Relaxed structures: Fm-3m Al(111) on P63/mmc Zr(0001)

4 cells of Al(111) on 3 of Zr(0001), with [1-10] along [1-100]; the film is strained by −0.4% and −0.4% in the plane and +0.4% along its normal. The learned potential PET-MAD placed the film on the substrate, for up to three pairs of terminations. DFT then relaxed up to 6 Å on each side of the interface, with the rest of the substrate held and the rest of the film rigid, and the same atoms of each slab alone.

The strained slab of Fm-3m Al(111) alone (Al24), relaxed in r2SCAN+rVV10:
24
Lattice="0 5.6055 0 -4.8545 -2.8027 0 0 0 25.6" pbc="T T F"
Al -4.846 -1.818 7.021
Al -2.419 -0.417 7.021
Al -4.846 0.984 7.021
Al -2.419 2.386 7.021
Al -4.038 -0.41 9.344
Al -1.611 0.991 9.344
Al -4.038 2.392 9.344
Al -1.611 3.794 9.344
Al -3.234 -1.808 11.646
Al -0.807 -0.406 11.646
Al -3.234 0.995 11.646
Al -0.807 2.396 11.646
Al -4.852 -1.808 13.953
Al -2.425 -0.406 13.953
Al -4.852 0.995 13.953
Al -2.425 2.396 13.953
Al -4.041 -0.408 16.256
Al -1.614 0.993 16.256
Al -4.041 2.395 16.256
Al -1.614 3.796 16.256
Al -3.236 -1.806 18.579
Al -0.809 -0.404 18.579
Al -3.236 0.997 18.579
Al -0.809 2.399 18.579
